Relaxed point defects in Ca3Ga4O9 (Cmm2)

Each is one defect in a periodic cell, named by the atoms that it adds and removes. Nearby atoms may have rearranged, and its site needn't be the most stable one. Unless it was free, the lattice is the bulk crystal's, which may come from another functional.

One O vacancy (Ca18Ga24O53, charge +2), loosely relaxed in r2SCAN:
95
Lattice="0 0 -10.6168 7.1735 -8.388 0 -7.1735 -8.388 0" pbc="T T T"
Ca -3.972 -8.387 -10.55
Ca 1.908 -13.333 -10.415
Ca -1.827 -13.199 -10.426
Ca 3.798 -8.383 -10.373
Ca -1.826 -3.578 -10.427
Ca 1.91 -3.442 -10.414
Ca 0.423 -10.167 -10.325
Ca 0.415 -6.609 -10.326
O 1.515 -8.387 -9.229
O 4.201 -10.751 -8.864
O -5.835 -8.387 -8.86
O 4.2 -6.03 -8.866
O 1.495 -11.691 -8.752
O -4.165 -10.577 -8.819
O 5.66 -8.389 -8.822
O -4.168 -6.194 -8.82
O 1.495 -5.087 -8.753
O -1.409 -11.51 -8.678
O -1.409 -5.269 -8.678
O -0.022 -14.143 -8.524
O -0.02 -2.634 -8.524
Ga 5.606 -9.99 -7.931
Ga -5.668 -9.95 -7.929
Ga -5.669 -6.825 -7.928
Ga 5.606 -6.788 -7.931
Ga 0.019 -12.321 -7.835
Ga 0.019 -4.456 -7.835
Ga 2.909 -11.198 -7.643
Ga -2.858 -11.058 -7.609
Ga -2.859 -5.718 -7.61
Ga 2.909 -5.58 -7.645
Ga 1.577 -8.388 -7.431
O -3.569 -12.541 -6.635
O -3.57 -4.237 -6.633
O 2.357 -9.844 -6.529
O 2.359 -6.934 -6.529
O 0.031 -8.385 -6.437
O -2.696 -6.936 -6.258
O -2.684 -9.851 -6.248
O -5.727 -9.874 -6.14
O 5.441 -9.931 -6.148
O -5.729 -6.903 -6.139
O 5.442 -6.845 -6.148
O 0.091 -12.193 -6.04
O 0.091 -4.585 -6.04
Ga -1.668 -8.388 -5.94
Ca 6.975 -8.389 -5.354
Ca 1.909 -13.323 -5.153
Ca 1.91 -3.456 -5.155
Ca -1.827 -13.184 -5.144
Ca -4.273 -8.39 -5.081
Ca 3.771 -8.39 -5.143
Ca -1.826 -3.591 -5.144
Ca 0.508 -10.136 -4.845
Ca 0.511 -6.642 -4.845
O -1.288 -8.386 -4.045
O 1.781 -8.389 -3.877
O 4.191 -10.819 -3.53
O -4.242 -10.605 -3.536
O -5.969 -8.389 -3.477
O 5.542 -8.387 -3.525
O -4.24 -6.174 -3.534
O 4.192 -5.952 -3.528
O 1.492 -11.73 -3.391
O -1.424 -11.615 -3.405
O -1.426 -5.157 -3.405
O 1.491 -5.046 -3.391
O -0.049 -14.183 -3.208
O -0.05 -2.592 -3.209
Ga -5.7 -9.974 -2.598
Ga 5.559 -9.978 -2.619
Ga -5.701 -6.804 -2.598
Ga 5.559 -6.796 -2.62
Ga -0.01 -12.383 -2.529
Ga -0.011 -4.392 -2.53
Ga -2.89 -11.126 -2.389
Ga -2.89 -5.649 -2.386
Ga 2.905 -11.22 -2.296
Ga 2.904 -5.554 -2.295
Ga -1.576 -8.386 -2.196
Ga 1.668 -8.388 -2.086
O -3.572 -12.514 -1.28
O -2.468 -9.745 -1.286
O -2.457 -7.023 -1.278
O -3.574 -4.26 -1.28
O 2.386 -9.863 -1.163
O 0.015 -8.39 -1.248
O 2.384 -6.911 -1.163
O -5.592 -9.862 -0.816
O 5.485 -9.919 -0.827
O -5.591 -6.913 -0.817
O 5.485 -6.857 -0.827
O 0.083 -12.248 -0.734
O 0.085 -4.527 -0.734
Ca 7.078 -8.388 -0.056

One Ca vacancy (Ca17Ga24O54, charge -2), relaxed in r2SCAN:
95
Lattice="0 0 -10.6168 7.1735 -8.388 0 -7.1735 -8.388 0" pbc="T T T"
Ca -1.971 -3.605 -10.456
Ca -1.762 -13.291 -10.374
Ca 3.735 -8.391 -10.371
Ca 1.865 -3.561 -10.442
Ca -3.743 -8.133 -10.348
Ca 0.002 -6.758 -10.167
Ca 0.103 -10.089 -10.094
O -1.501 -8.379 -9.195
O 1.621 -8.339 -9.178
O -4.231 -10.766 -8.814
O 4.223 -10.747 -8.825
O -5.766 -8.387 -8.827
O 5.673 -8.382 -8.811
O -4.097 -6.188 -8.845
O 4.181 -6.062 -8.792
O -1.469 -11.675 -8.661
O -1.432 -5.127 -8.713
O 1.436 -5.135 -8.712
O 1.368 -11.492 -8.598
O 0.007 -2.585 -8.501
O -0.064 -14.18 -8.439
Ga -5.618 -6.742 -8.013
Ga -5.617 -9.952 -7.915
Ga 5.619 -9.974 -7.913
Ga 5.592 -6.819 -7.861
Ga 0.004 -12.37 -7.796
Ga -0.002 -4.393 -7.837
Ga -2.899 -11.164 -7.624
Ga 2.885 -11.178 -7.648
Ga -2.86 -5.647 -7.639
Ga 2.851 -5.621 -7.616
Ga -1.574 -8.403 -7.395
Ga 1.66 -8.411 -7.373
O -3.588 -4.217 -6.598
O 3.567 -4.197 -6.57
O -2.463 -9.794 -6.508
O 2.597 -9.774 -6.509
O 0.037 -8.504 -6.501
O -2.298 -6.934 -6.461
O 2.37 -6.93 -6.446
O -5.534 -6.851 -6.197
O -5.512 -9.888 -6.126
O 5.63 -9.898 -6.125
O 5.51 -6.9 -6.072
O -0.023 -12.234 -5.986
O 0.004 -4.549 -6.045
Ca -7.126 -8.374 -5.352
Ca 1.844 -13.273 -5.124
Ca -1.887 -13.248 -5.104
Ca -3.711 -8.346 -5.068
Ca -1.853 -3.503 -5.131
Ca 1.836 -3.512 -5.119
Ca 3.763 -8.401 -5.003
Ca 0 -6.754 -4.884
Ca -0.036 -10.053 -4.774
O -1.551 -8.38 -3.893
O 1.542 -8.391 -3.89
O 4.171 -10.594 -3.599
O -5.64 -8.409 -3.564
O -4.173 -6.102 -3.563
O -4.205 -10.82 -3.497
O 5.811 -8.38 -3.488
O 4.219 -6.092 -3.493
O -1.399 -5.145 -3.49
O 1.45 -11.657 -3.402
O -1.45 -11.646 -3.437
O 1.46 -5.13 -3.404
O -0.019 -2.609 -3.249
O 0.037 -14.169 -3.14
Ga -5.594 -9.977 -2.612
Ga 5.619 -9.979 -2.602
Ga -5.57 -6.836 -2.573
Ga 5.661 -6.808 -2.569
Ga 0.008 -12.338 -2.478
Ga -0.001 -4.41 -2.528
Ga -2.841 -5.597 -2.393
Ga -2.84 -11.177 -2.286
Ga 2.896 -11.14 -2.348
Ga 2.886 -5.612 -2.315
Ga -1.635 -8.372 -2.082
Ga 1.583 -8.393 -2.085
O -3.417 -4.118 -1.474
O -3.547 -12.613 -1.257
O -2.669 -9.679 -1.272
O 2.446 -9.794 -1.209
O -0.024 -8.466 -1.188
O -2.32 -6.869 -1.2
O 2.374 -6.946 -1.185
O -0.338 -11.948 -0.789
O -5.723 -10.04 -0.842
O 5.489 -9.927 -0.819
O -5.523 -7.109 -0.84
O 5.516 -6.913 -0.792
O -0.018 -4.59 -0.737
Ca -0.013 -0.055 -0.032

One Ca vacancy (Ca17Ga24O54, charge -1, atomic moments summing to 0.8 μB), relaxed in r2SCAN:
95
Lattice="0 0 -10.6168 7.1735 -8.388 0 -7.1735 -8.388 0" pbc="T T T"
Ca 7.046 -8.462 -10.563
Ca -2.011 -3.627 -10.459
Ca -1.79 -13.269 -10.373
Ca 1.835 -3.457 -10.44
Ca 3.698 -8.376 -10.343
Ca -3.618 -8.241 -10.229
Ca 0.034 -6.758 -10.181
Ca 0.152 -10.107 -10.095
O -1.482 -8.392 -9.181
O 1.622 -8.337 -9.168
O -4.208 -10.654 -8.851
O -4.096 -6.213 -8.856
O 4.221 -10.767 -8.823
O -5.805 -8.363 -8.813
O 5.621 -8.392 -8.773
O 4.176 -6.073 -8.807
O 1.457 -5.075 -8.754
O -1.475 -11.67 -8.667
O -1.422 -5.138 -8.735
O 1.374 -11.527 -8.601
O 0.013 -2.569 -8.526
O -0.067 -14.186 -8.44
Ga -5.618 -6.726 -7.991
Ga 5.605 -9.995 -7.899
Ga -5.626 -9.926 -7.905
Ga 5.582 -6.81 -7.854
Ga -0.001 -4.385 -7.861
Ga -0.009 -12.373 -7.796
Ga -2.853 -5.648 -7.655
Ga 2.879 -11.185 -7.648
Ga -2.904 -11.14 -7.644
Ga 2.843 -5.614 -7.646
Ga -1.547 -8.406 -7.38
Ga 1.666 -8.407 -7.363
O -3.58 -4.227 -6.608
O 3.552 -4.178 -6.611
O -2.46 -9.79 -6.508
O 2.602 -9.775 -6.51
O 0.051 -8.51 -6.482
O -2.293 -6.933 -6.475
O 2.359 -6.905 -6.455
O -5.527 -6.843 -6.181
O -5.516 -9.888 -6.123
O 5.632 -9.906 -6.115
O 5.502 -6.885 -6.066
O -0.005 -4.544 -6.068
O -0.034 -12.243 -5.984
Ca -7.148 -8.366 -5.373
Ca 1.834 -3.531 -5.154
Ca -1.917 -13.228 -5.116
Ca 1.855 -13.244 -5.138
Ca -3.697 -8.328 -5.102
Ca -1.86 -3.511 -5.137
Ca 3.755 -8.398 -4.999
Ca 0.013 -6.752 -4.886
Ca -0.039 -10.059 -4.768
O -1.563 -8.378 -3.889
O 1.553 -8.393 -3.893
O 4.18 -10.617 -3.578
O -5.631 -8.415 -3.627
O -4.208 -10.848 -3.505
O 5.819 -8.377 -3.47
O -4.168 -6.092 -3.549
O 4.224 -6.072 -3.467
O -1.403 -5.14 -3.478
O -1.446 -11.662 -3.416
O 1.446 -11.652 -3.408
O 1.461 -5.133 -3.417
O -0.003 -2.599 -3.235
O 0.063 -14.194 -3.069
Ga -5.6 -9.979 -2.697
Ga -5.575 -6.862 -2.669
Ga 5.618 -9.978 -2.592
Ga 0.022 -12.332 -2.462
Ga 5.647 -6.81 -2.548
Ga 0.008 -4.412 -2.539
Ga -2.83 -5.602 -2.374
Ga -2.844 -11.185 -2.285
Ga 2.89 -11.152 -2.338
Ga 2.872 -5.607 -2.301
Ga -1.64 -8.379 -2.079
Ga 1.583 -8.402 -2.09
O -3.49 -4.163 -1.449
O -2.656 -9.701 -1.258
O 2.454 -9.796 -1.204
O -0.025 -8.485 -1.192
O -2.327 -6.881 -1.176
O 2.349 -6.942 -1.177
O 3.581 -4.201 -1.236
O -5.678 -9.804 -0.899
O -5.473 -7.364 -0.913
O -0.271 -12.003 -0.755
O 5.506 -9.953 -0.808
O 5.538 -6.909 -0.767
O 0.001 -4.519 -0.744

One Ga vacancy (Ca18Ga23O54, charge -3), relaxed in r2SCAN:
95
Lattice="0 0 -10.6168 7.1735 -8.388 0 -7.1735 -8.388 0" pbc="T T T"
Ca 0.001 -16.719 -10.566
Ca -1.876 -3.535 -10.413
Ca 1.878 -3.534 -10.412
Ca -1.724 -13.258 -10.317
Ca 1.724 -13.257 -10.318
Ca -3.733 -8.328 -10.327
Ca 3.734 -8.328 -10.327
Ca 0.002 -6.803 -10.16
Ca -0.001 -10.203 -9.923
O -1.577 -8.304 -9.178
O 1.579 -8.304 -9.178
O 0 -14.462 -8.856
O -1.547 -11.556 -8.937
O 1.55 -11.554 -8.937
O -4.26 -10.796 -8.786
O 4.261 -10.797 -8.787
O -5.654 -8.444 -8.796
O 5.655 -8.445 -8.796
O -4.177 -6.118 -8.844
O 4.178 -6.119 -8.843
O -1.435 -5.14 -8.701
O 1.437 -5.141 -8.702
O 0.001 -2.609 -8.436
Ga -5.683 -6.79 -7.966
Ga 5.684 -6.791 -7.966
Ga -5.596 -9.995 -7.849
Ga 5.598 -9.997 -7.849
Ga 0.002 -4.426 -7.803
Ga -2.777 -11.18 -7.72
Ga 2.779 -11.18 -7.72
Ga -2.896 -5.605 -7.641
Ga 2.898 -5.605 -7.64
Ga -1.624 -8.367 -7.378
Ga 1.627 -8.367 -7.378
O -3.57 -12.569 -6.619
O 3.572 -12.57 -6.62
O -2.529 -9.77 -6.549
O 2.533 -9.769 -6.549
O 0.001 -8.4 -6.503
O -2.393 -6.91 -6.462
O 2.394 -6.909 -6.462
O -5.558 -6.885 -6.17
O 5.559 -6.886 -6.17
O -5.575 -9.9 -6.058
O 5.577 -9.901 -6.058
O 0.001 -4.574 -6.004
O 0 -12.107 -5.757
Ca 0.001 -16.757 -5.336
Ca -1.769 -13.193 -5.222
Ca 1.77 -13.192 -5.222
Ca -3.747 -8.354 -5.079
Ca 3.749 -8.354 -5.079
Ca -1.896 -3.547 -5.135
Ca 1.898 -3.546 -5.135
Ca 0 -10.096 -4.865
Ca 0.001 -6.766 -4.823
O -1.587 -8.342 -3.88
O 1.589 -8.34 -3.879
O -4.232 -10.769 -3.492
O 4.234 -10.769 -3.493
O -5.693 -8.383 -3.518
O 5.694 -8.383 -3.518
O -4.199 -6.024 -3.539
O 4.201 -6.024 -3.539
O -1.481 -11.627 -3.366
O 1.482 -11.628 -3.366
O -1.441 -5.11 -3.395
O 1.442 -5.11 -3.395
O 0 -14.196 -3.192
O 0.001 -2.579 -3.182
Ga 0.001 -12.354 -2.566
Ga -5.616 -9.957 -2.576
Ga 5.617 -9.958 -2.577
Ga -5.602 -6.791 -2.609
Ga 5.603 -6.791 -2.608
Ga 0.001 -4.388 -2.502
Ga -2.899 -11.18 -2.284
Ga 2.9 -11.18 -2.284
Ga -2.879 -5.611 -2.322
Ga 2.879 -5.611 -2.322
Ga -1.607 -8.408 -2.072
Ga 1.607 -8.408 -2.071
O -3.595 -4.219 -1.253
O 3.595 -4.219 -1.253
O -2.591 -9.74 -1.229
O 2.593 -9.739 -1.23
O 0 -8.543 -1.178
O -2.345 -6.923 -1.179
O 2.344 -6.922 -1.178
O 0.001 -12.203 -0.783
O -5.595 -9.908 -0.792
O 5.598 -9.909 -0.792
O -5.5 -6.913 -0.832
O 5.501 -6.914 -0.831
O 0.001 -4.561 -0.711

One Ga vacancy (Ca18Ga23O54, charge -2, atomic moments summing to 0.8 μB), relaxed in r2SCAN:
95
Lattice="0 0 -10.6168 7.1735 -8.388 0 -7.1735 -8.388 0" pbc="T T T"
Ca 0 -16.719 -10.577
Ca -1.884 -3.53 -10.423
Ca 1.886 -3.529 -10.422
Ca -1.723 -13.242 -10.304
Ca 1.724 -13.242 -10.305
Ca -3.733 -8.342 -10.332
Ca 3.734 -8.342 -10.331
Ca 0.002 -6.795 -10.141
Ca 0.001 -10.192 -9.893
O -1.574 -8.337 -9.168
O 1.577 -8.336 -9.168
O 0 -14.448 -8.84
O -1.496 -11.6 -8.827
O 1.501 -11.597 -8.831
O -4.244 -10.791 -8.785
O 4.249 -10.793 -8.785
O -5.652 -8.441 -8.807
O 5.653 -8.442 -8.806
O -4.173 -6.114 -8.845
O 4.174 -6.114 -8.845
O -1.438 -5.143 -8.709
O 1.44 -5.142 -8.71
O 0.002 -2.607 -8.446
Ga -5.68 -6.79 -7.979
Ga 5.681 -6.791 -7.978
Ga -5.6 -9.993 -7.864
Ga 5.604 -9.994 -7.864
Ga 0.002 -4.424 -7.821
Ga -2.791 -11.178 -7.695
Ga 2.794 -11.178 -7.697
Ga -2.887 -5.614 -7.643
Ga 2.889 -5.614 -7.643
Ga -1.626 -8.377 -7.367
Ga 1.628 -8.377 -7.367
O -3.58 -4.187 -6.603
O 3.581 -4.187 -6.602
O -2.498 -9.79 -6.509
O 2.501 -9.79 -6.51
O 0.001 -8.378 -6.486
O -2.407 -6.923 -6.459
O 2.409 -6.923 -6.459
O -5.563 -6.869 -6.177
O 5.563 -6.87 -6.176
O -5.568 -9.884 -6.075
O 5.571 -9.886 -6.075
O 0.001 -4.569 -6.021
O 0 -12.076 -5.83
Ca 0.001 -16.753 -5.337
Ca -1.88 -13.258 -5.203
Ca 1.88 -13.257 -5.204
Ca -3.743 -8.377 -5.064
Ca 3.744 -8.377 -5.064
Ca -1.864 -3.527 -5.137
Ca 1.865 -3.526 -5.137
Ca -0.001 -9.958 -4.791
Ca 0.001 -6.706 -4.83
O -1.552 -8.35 -3.868
O 1.553 -8.349 -3.868
O -4.218 -10.752 -3.52
O 4.219 -10.752 -3.521
O -5.696 -8.382 -3.523
O 5.697 -8.382 -3.523
O -4.19 -6.041 -3.545
O 4.191 -6.04 -3.544
O -1.453 -11.649 -3.434
O 1.453 -11.649 -3.434
O -1.442 -5.103 -3.395
O 1.443 -5.103 -3.395
O 0 -14.191 -3.218
O 0.001 -2.581 -3.197
Ga 0 -12.368 -2.554
Ga -5.611 -9.961 -2.589
Ga 5.612 -9.961 -2.59
Ga -5.604 -6.795 -2.608
Ga 5.605 -6.795 -2.607
Ga 0.001 -4.384 -2.497
Ga -2.879 -11.18 -2.328
Ga 2.88 -11.18 -2.329
Ga -2.878 -5.61 -2.32
Ga 2.878 -5.61 -2.32
Ga -1.6 -8.402 -2.055
Ga 1.601 -8.401 -2.055
O -3.558 -12.598 -1.28
O 3.557 -12.598 -1.28
O -2.562 -9.765 -1.241
O 2.564 -9.765 -1.242
O 0 -8.529 -1.154
O -2.354 -6.924 -1.175
O 2.354 -6.923 -1.174
O 0.001 -12.187 -0.783
O -5.585 -9.902 -0.805
O 5.587 -9.903 -0.806
O -5.508 -6.892 -0.832
O 5.508 -6.892 -0.832
O 0.001 -4.56 -0.707

One interstitial O atom (Ca18Ga24O55, charge -2), loosely relaxed in r2SCAN:
97
Lattice="0 0 -10.6168 7.1735 -8.388 0 -7.1735 -8.388 0" pbc="T T T"
Ca 1.901 -13.253 -10.524
Ca -1.94 -3.558 -10.484
Ca -3.733 -8.389 -10.381
Ca 3.732 -8.336 -10.438
Ca 1.791 -3.491 -10.405
Ca -0.176 -6.764 -10.271
Ca 0.074 -10.019 -9.998
O -1.553 -8.397 -9.158
O 1.615 -8.386 -9.186
O -5.749 -8.386 -8.852
O 5.659 -8.354 -8.861
O -4.193 -6.046 -8.852
O 4.225 -5.95 -8.899
O -4.202 -10.698 -8.802
O 4.198 -10.739 -8.792
O 1.454 -11.666 -8.663
O -1.442 -11.644 -8.704
O -1.472 -5.097 -8.715
O 1.438 -5.087 -8.687
O 0.011 -14.18 -8.52
O -0.007 -2.567 -8.499
Ga 5.594 -6.762 -7.956
Ga -5.627 -9.944 -7.894
Ga 5.614 -9.927 -7.921
Ga -5.614 -6.805 -7.949
Ga -0.012 -12.391 -7.818
Ga -0.025 -4.389 -7.829
Ga 2.913 -5.549 -7.671
Ga -2.855 -11.119 -7.621
Ga 2.87 -11.146 -7.593
Ga -2.903 -5.574 -7.628
Ga -1.598 -8.339 -7.363
Ga 1.643 -8.31 -7.391
O 3.544 -12.574 -6.554
O -3.557 -12.548 -6.579
O -2.435 -9.757 -6.483
O 2.378 -9.794 -6.46
O 0.025 -8.287 -6.482
O -2.404 -6.897 -6.488
O 2.523 -6.92 -6.537
O -5.5 -6.905 -6.172
O 5.559 -6.82 -6.169
O -5.577 -9.885 -6.11
O 5.549 -9.825 -6.134
O -0.04 -12.194 -6.02
O -0.038 -4.527 -6.036
Ca 0.007 -16.678 -5.254
Ca -1.888 -3.455 -5.123
Ca 1.839 -3.524 -5.134
Ca -1.851 -13.286 -5.038
Ca 1.732 -13.34 -5.037
Ca 0.393 -10.04 -4.986
Ca -3.753 -8.288 -5.044
Ca 3.757 -8.292 -4.965
Ca -0.1 -6.646 -4.776
O 1.512 -8.33 -3.89
O 0.073 -14.465 -3.591
O -1.925 -7.705 -3.628
O 4.023 -6.263 -3.618
O -4.134 -10.839 -3.534
O 4.2 -10.646 -3.542
O -5.58 -8.467 -3.524
O 5.716 -8.335 -3.471
O -4.207 -6.074 -3.545
O 1.474 -11.667 -3.409
O 1.378 -5.121 -3.422
O -1.447 -4.999 -3.44
O -1.05 -10.311 -3.177
O 0.021 -2.552 -3.192
Ga -1.526 -14.986 -2.679
O -1.639 -12.752 -2.684
Ga -5.653 -6.829 -2.661
Ga -5.526 -10.021 -2.594
Ga 5.618 -9.909 -2.593
Ga -2.675 -6.065 -2.54
Ga -0.021 -4.346 -2.498
Ga -0.086 -11.733 -2.411
Ga 2.813 -5.66 -2.351
Ga -2.823 -11.297 -2.323
Ga 2.961 -11.274 -2.324
Ga -1.573 -8.701 -2.112
Ga 1.592 -8.457 -2.084
O -3.55 -4.288 -1.319
O 2.506 -9.848 -1.245
O 0.001 -8.536 -1.156
O 2.319 -6.984 -1.194
O 3.346 -4.234 -1.247
O -2.6 -9.931 -1.092
O -2.294 -7.033 -1.044
O -5.584 -6.885 -0.863
O 5.531 -6.836 -0.878
O -5.609 -9.886 -0.813
O 5.53 -9.906 -0.8
O -0.043 -4.554 -0.711
O 0.133 -12.009 -0.63
Ca 7.137 -8.359 -0.077
Ca -1.858 -13.154 0.001

One interstitial O atom (Ca18Ga24O55, charge -1, atomic moments summing to 0.9 μB), loosely relaxed in r2SCAN:
97
Lattice="0 0 -10.6168 7.1735 -8.388 0 -7.1735 -8.388 0" pbc="T T T"
Ca -1.89 -13.135 -10.615
Ca 1.851 -13.237 -10.469
Ca -3.757 -8.388 -10.37
Ca 3.75 -8.327 -10.425
Ca -1.897 -3.501 -10.429
Ca 1.76 -3.48 -10.417
Ca -0.006 -6.752 -10.193
Ca 0.045 -10.022 -10.028
O -1.537 -8.354 -9.182
O 1.61 -8.372 -9.197
O -5.742 -8.381 -8.851
O 4.226 -5.955 -8.892
O -4.23 -10.725 -8.819
O 4.182 -10.713 -8.789
O 5.674 -8.351 -8.849
O -4.2 -6.039 -8.844
O 1.444 -11.654 -8.662
O -1.443 -11.64 -8.713
O -1.475 -5.084 -8.701
O 1.423 -5.114 -8.701
O 0.016 -14.17 -8.513
O -0.026 -2.572 -8.497
Ga 5.604 -6.755 -7.953
Ga -5.637 -9.949 -7.909
Ga 5.602 -9.92 -7.904
Ga -5.617 -6.804 -7.936
Ga -0.02 -12.376 -7.807
Ga -0.021 -4.391 -7.818
Ga 2.904 -5.561 -7.674
Ga -2.874 -11.133 -7.646
Ga 2.864 -11.147 -7.588
Ga -2.904 -5.579 -7.622
Ga -1.608 -8.333 -7.381
Ga 1.643 -8.327 -7.399
O -3.569 -12.554 -6.588
O 3.544 -12.575 -6.55
O -2.473 -9.753 -6.533
O 2.373 -9.798 -6.456
O 0.02 -8.302 -6.508
O -2.424 -6.909 -6.481
O 2.498 -6.922 -6.529
O -5.516 -6.914 -6.157
O 5.558 -6.832 -6.161
O -5.586 -9.89 -6.123
O 5.529 -9.852 -6.115
O -0.041 -12.207 -6.006
O -0.016 -4.536 -6.025
Ca -0.003 -16.721 -5.289
Ca -1.88 -13.283 -5.057
Ca 1.762 -13.341 -5.053
Ca -3.8 -8.359 -5.114
Ca -1.878 -3.495 -5.109
Ca 1.853 -3.513 -5.13
Ca 0.372 -10.034 -4.984
Ca 3.772 -8.29 -4.976
Ca 0.044 -6.663 -4.831
O 1.543 -8.347 -3.881
O -1.683 -8.131 -3.836
O 4.029 -6.284 -3.613
O -4.143 -6.118 -3.554
O 0.119 -14.306 -3.453
O -4.145 -10.789 -3.539
O 4.239 -10.666 -3.515
O -5.61 -8.447 -3.539
O 5.779 -8.309 -3.46
O 1.497 -11.658 -3.42
O -1.446 -5.126 -3.417
O 1.399 -5.128 -3.431
O -1.098 -10.38 -3.199
O 0.012 -2.581 -3.184
Ga -1.518 -14.969 -2.663
O -1.715 -12.734 -2.717
Ga -5.618 -6.83 -2.652
Ga -5.551 -10.006 -2.601
Ga 5.651 -9.89 -2.585
Ga -0.07 -11.917 -2.477
Ga -0.015 -4.391 -2.511
Ga -2.846 -11.258 -2.316
Ga 2.941 -11.194 -2.332
Ga -2.835 -5.727 -2.33
Ga 2.833 -5.652 -2.346
Ga 1.593 -8.426 -2.071
Ga -1.6 -8.665 -2.036
O -3.548 -4.25 -1.313
O 3.317 -4.2 -1.253
O 2.485 -9.831 -1.213
O -2.392 -7.092 -1.221
O 2.329 -6.963 -1.172
O -2.594 -9.927 -1.056
O -0.001 -8.484 -1.15
O -5.544 -6.857 -0.854
O 5.534 -6.811 -0.864
O -5.618 -9.863 -0.82
O 5.53 -9.88 -0.794
O 0.119 -12.034 -0.674
O -0.076 -4.568 -0.719
Ca -0.031 -16.71 -0.075

One interstitial Ca atom (Ca19Ga24O54, charge +2), relaxed in r2SCAN:
97
Lattice="0 0 -10.6168 7.1735 -8.388 0 -7.1735 -8.388 0" pbc="T T T"
Ca 1.776 -13.231 -10.477
Ca -3.853 -7.959 -10.509
Ca -1.891 -3.617 -10.474
Ca -1.794 -13.561 -10.392
Ca 1.765 -3.558 -10.419
Ca 0.723 -9.991 -10.26
Ca 3.855 -8.396 -10.349
Ca -2.304 -10.58 -10.199
Ca 0.122 -6.728 -10.215
O -1.56 -8.724 -9.281
O 1.725 -8.341 -9.177
O -4.219 -6.041 -8.953
O 4.219 -10.769 -8.859
O -5.595 -8.418 -8.893
O -4.11 -10.85 -8.795
O 5.833 -8.463 -8.816
O 4.198 -6.25 -8.805
O -1.409 -5.216 -8.763
O 1.439 -11.677 -8.721
O 1.478 -5.193 -8.73
O -1.578 -11.938 -8.587
O 0.072 -2.661 -8.551
O 0.015 -14.246 -8.549
Ga -5.56 -9.99 -7.968
Ga 5.668 -10.057 -7.938
Ga 5.661 -6.906 -7.866
Ga -5.576 -6.847 -7.935
Ga 0.02 -4.483 -7.852
Ga 0.012 -12.445 -7.816
Ga -2.873 -5.678 -7.726
Ga 2.911 -11.219 -7.645
Ga 2.876 -5.739 -7.632
Ga -1.616 -8.544 -7.456
Ga -2.924 -11.324 -7.416
Ga 1.645 -8.44 -7.368
O -2.616 -7.166 -6.736
O -3.572 -4.283 -6.656
O -0.011 -8.399 -6.588
O 2.427 -9.898 -6.5
O 3.522 -4.353 -6.499
O -2.316 -9.957 -6.415
O 2.392 -7.014 -6.432
O 5.578 -9.978 -6.156
O -5.464 -9.928 -6.188
O -5.591 -6.88 -6.152
O 5.548 -6.955 -6.091
O -0.033 -4.643 -6.065
O 0.012 -12.255 -6.035
Ca 0.023 -0.077 -5.365
Ca -1.876 -3.583 -5.164
Ca -1.826 -13.33 -5.105
Ca 1.867 -13.251 -5.148
Ca 3.762 -8.49 -5.067
Ca -3.722 -8.417 -5.083
Ca 1.779 -3.564 -5.145
Ca -0.049 -10.052 -4.883
Ca 0.173 -6.777 -4.882
O -1.482 -8.301 -3.979
O 1.633 -8.426 -3.906
O -4.259 -10.752 -3.622
O 4.197 -10.732 -3.56
O -4.19 -6.074 -3.565
O -1.434 -11.616 -3.466
O -5.717 -8.393 -3.527
O 5.714 -8.427 -3.55
O 1.418 -11.669 -3.366
O 4.232 -6.003 -3.442
O -1.436 -5.088 -3.438
O 1.482 -5.121 -3.371
O 0.022 -2.6 -3.215
O -0.03 -14.155 -3.148
Ga -5.633 -6.791 -2.665
Ga -5.6 -9.973 -2.611
Ga 5.629 -10.006 -2.622
Ga 5.627 -6.866 -2.62
Ga -0.051 -12.33 -2.489
Ga -2.904 -11.134 -2.493
Ga 0.007 -4.411 -2.534
Ga 2.876 -11.142 -2.367
Ga -2.88 -5.555 -2.393
Ga 2.91 -5.553 -2.269
Ga -1.556 -8.26 -2.185
Ga 1.654 -8.327 -2.12
O -2.657 -9.604 -1.491
O 3.519 -12.581 -1.314
O -3.48 -12.477 -1.221
O 2.456 -9.791 -1.191
O 0.021 -8.438 -1.23
O -2.324 -6.836 -1.218
O 2.408 -6.904 -1.143
O -5.599 -6.834 -0.866
O 5.567 -9.989 -0.831
O -5.484 -9.927 -0.818
O 5.556 -7.052 -0.839
O -0.187 -12.078 -0.676
O 0.007 -4.605 -0.742
Ca 0.031 -0.112 -0.053
